Relaxed surfaces of Al2MnFe (I4/mmm)

Miller indices refer to the conventional cell with roughly a = 3.8 Å, c = 7.4 Å. A slab's termination, or an adsorbate's site, needn't be the most stable one. Unless it was free, the lattice is the bulk crystal's, which may come from another functional.

A (100) slab with N added as an adsorbate (24 Al, 12 Fe, 12 Mn and 1 N atoms, net moment 0.8 μB), relaxed in r2SCAN with the first 24 atoms held:
49
Lattice="-7.6163 0 0 -3.8081 -7.3773 0 0 0 23.8003" pbc="T T F"
Al -9.52 -5.426 5.784
Al -5.712 -5.426 5.784
Al -5.712 -1.951 5.784
Al -1.904 -1.951 5.784
Mn -3.808 0 5.858
Mn 0 0 5.858
Fe -7.616 -3.689 5.993
Fe -3.808 -3.689 5.993
Fe -5.712 0 7.734
Fe -1.904 0 7.734
Al -7.616 -5.524 7.77
Al -3.808 -5.524 7.77
Mn -5.712 -3.689 7.827
Mn -1.904 -3.689 7.827
Al -7.616 -1.853 7.77
Al -3.808 -1.853 7.77
Al -9.52 -5.533 9.697
Al -5.712 -5.533 9.697
Fe -7.616 -3.689 9.724
Fe -3.808 -3.689 9.724
Al -5.712 -1.845 9.697
Al -1.904 -1.845 9.697
Mn -3.808 0 9.673
Mn 0 0 9.673
Al -7.616 -5.542 11.596
Al -3.808 -5.518 11.599
Mn -9.499 -3.689 11.623
Mn -5.733 -3.689 11.623
Al -3.808 -1.859 11.599
Al -7.616 -1.835 11.596
Fe -5.712 0 11.58
Fe -1.904 0 11.58
Mn -3.808 -7.317 13.475
Al -9.481 -5.545 13.506
Al -5.751 -5.545 13.506
Fe -7.616 -3.689 13.532
Fe -3.808 -3.689 13.492
Al -5.751 -1.832 13.506
Al -1.865 -1.832 13.506
Mn -3.808 -0.06 13.475
Fe -5.712 0 15.269
Fe -1.904 0 15.269
Mn -9.434 -3.689 15.405
Mn -5.798 -3.689 15.405
Al -7.616 -5.66 15.495
Al -3.808 -5.585 15.528
Al -3.808 -1.792 15.528
Al -7.616 -1.718 15.495
N -3.808 -3.689 15.78

A (100) slab with N added as an adsorbate (24 Al, 12 Fe, 12 Mn and 1 N atoms, net moment 0.8 μB), relaxed in r2SCAN with the first 24 atoms held:
49
Lattice="-7.6163 0 0 -3.8081 -7.3773 0 0 0 23.8003" pbc="T T F"
Al -9.52 -5.426 5.784
Al -5.712 -5.426 5.784
Al -5.712 -1.951 5.784
Al -1.904 -1.951 5.784
Mn -3.808 0 5.858
Mn 0 0 5.858
Fe -7.616 -3.689 5.993
Fe -3.808 -3.689 5.993
Fe -5.712 0 7.734
Fe -1.904 0 7.734
Al -7.616 -5.524 7.77
Al -3.808 -5.524 7.77
Mn -5.712 -3.689 7.827
Mn -1.904 -3.689 7.827
Al -7.616 -1.853 7.77
Al -3.808 -1.853 7.77
Al -9.52 -5.533 9.697
Al -5.712 -5.533 9.697
Fe -7.616 -3.689 9.724
Fe -3.808 -3.689 9.724
Al -5.712 -1.845 9.697
Al -1.904 -1.845 9.697
Mn -3.808 0 9.673
Mn 0 0 9.673
Fe -5.712 -7.374 11.595
Al -7.615 -5.532 11.597
Al -3.809 -5.532 11.597
Mn -9.52 -3.691 11.631
Mn -5.712 -3.683 11.6
Al -7.619 -1.844 11.596
Al -3.805 -1.844 11.596
Fe -5.712 -0.008 11.573
Al -9.52 -5.539 13.504
Al -5.712 -5.518 13.505
Fe -7.586 -3.678 13.525
Fe -3.838 -3.678 13.525
Al -1.904 -1.863 13.532
Al -5.712 -1.842 13.495
Mn -7.604 -0.002 13.463
Mn -3.82 -0.002 13.463
Fe -5.712 -7.306 15.252
Fe -5.712 -0.005 15.304
Mn -9.52 -3.752 15.392
Mn -5.712 -3.688 15.407
Al -7.612 -5.613 15.478
Al -3.812 -5.613 15.478
Al -7.621 -1.768 15.524
Al -3.804 -1.768 15.523
N -1.905 -1.822 15.809

A (100) slab with O added as an adsorbate (24 Al, 12 Fe, 12 Mn and 1 O atoms, net moment 0.2 μB), relaxed in r2SCAN with the first 24 atoms held:
49
Lattice="-7.6163 0 0 -3.8081 -7.3773 0 0 0 23.8003" pbc="T T F"
Al -9.52 -5.426 5.784
Al -5.712 -5.426 5.784
Al -5.712 -1.951 5.784
Al -1.904 -1.951 5.784
Mn -3.808 0 5.858
Mn 0 0 5.858
Fe -7.616 -3.689 5.993
Fe -3.808 -3.689 5.993
Fe -5.712 0 7.734
Fe -1.904 0 7.734
Al -7.616 -5.524 7.77
Al -3.808 -5.524 7.77
Mn -5.712 -3.689 7.827
Mn -1.904 -3.689 7.827
Al -7.616 -1.853 7.77
Al -3.808 -1.853 7.77
Al -9.52 -5.533 9.697
Al -5.712 -5.533 9.697
Fe -7.616 -3.689 9.724
Fe -3.808 -3.689 9.724
Al -5.712 -1.845 9.697
Al -1.904 -1.845 9.697
Mn -3.808 0 9.673
Mn 0 0 9.673
Fe -5.712 -7.361 11.571
Al -7.614 -5.539 11.62
Al -3.81 -5.539 11.62
Mn -9.52 -3.709 11.609
Mn -5.712 -3.685 11.636
Al -7.609 -1.841 11.589
Al -3.815 -1.841 11.589
Fe -5.712 -0.003 11.59
Al -1.904 -1.837 13.43
Al -9.52 -5.571 13.536
Al -5.712 -5.509 13.533
Al -5.712 -1.84 13.526
Mn -3.79 -0.029 13.509
Mn -0.018 -0.028 13.509
Fe -7.628 -3.651 13.588
Fe -3.796 -3.651 13.587
Fe -5.712 -7.268 15.324
Fe -5.712 -0.083 15.346
Mn -9.52 -3.772 15.434
Al -7.635 -5.633 15.525
Al -3.79 -5.633 15.525
Mn -5.712 -3.668 15.461
Al -7.734 -1.758 15.54
Al -3.692 -1.759 15.539
O -1.904 -1.805 16.248

A (100) slab (24 Al, 12 Fe and 12 Mn atoms), relaxed in r2SCAN with the first 24 atoms held:
48
Lattice="-7.6163 0 0 -3.8081 -7.3773 0 0 0 23.8003" pbc="T T F"
Al -9.52 -5.426 5.784
Al -5.712 -5.426 5.784
Al -5.712 -1.951 5.784
Al -1.904 -1.951 5.784
Mn -3.808 0 5.858
Mn 0 0 5.858
Fe -7.616 -3.689 5.993
Fe -3.808 -3.689 5.993
Fe -5.712 0 7.734
Fe -1.904 0 7.734
Al -7.616 -5.524 7.77
Al -3.808 -5.524 7.77
Mn -5.712 -3.689 7.827
Mn -1.904 -3.689 7.827
Al -7.616 -1.853 7.77
Al -3.808 -1.853 7.77
Al -9.52 -5.533 9.697
Al -5.712 -5.533 9.697
Fe -7.616 -3.689 9.724
Fe -3.808 -3.689 9.724
Al -5.712 -1.845 9.697
Al -1.904 -1.845 9.697
Mn -3.808 0 9.673
Mn 0 0 9.673
Al -7.616 -5.534 11.603
Al -3.808 -5.534 11.603
Mn -5.712 -3.688 11.628
Mn -1.904 -3.689 11.623
Al -7.617 -1.844 11.602
Al -3.807 -1.844 11.601
Fe -5.712 -0.001 11.576
Fe -1.904 0 11.575
Al -9.52 -5.544 13.529
Al -5.712 -5.541 13.528
Al -5.712 -1.837 13.53
Al -1.904 -1.834 13.528
Mn -3.808 -0.001 13.47
Mn 0 -0.001 13.47
Fe -7.617 -3.687 13.566
Fe -3.807 -3.687 13.565
Fe -5.712 -7.369 15.3
Fe -5.712 -0.01 15.303
Mn -5.712 -3.692 15.447
Mn -1.904 -3.689 15.441
Al -7.62 -5.644 15.513
Al -3.804 -5.645 15.513
Al -7.62 -1.734 15.512
Al -3.806 -1.734 15.511
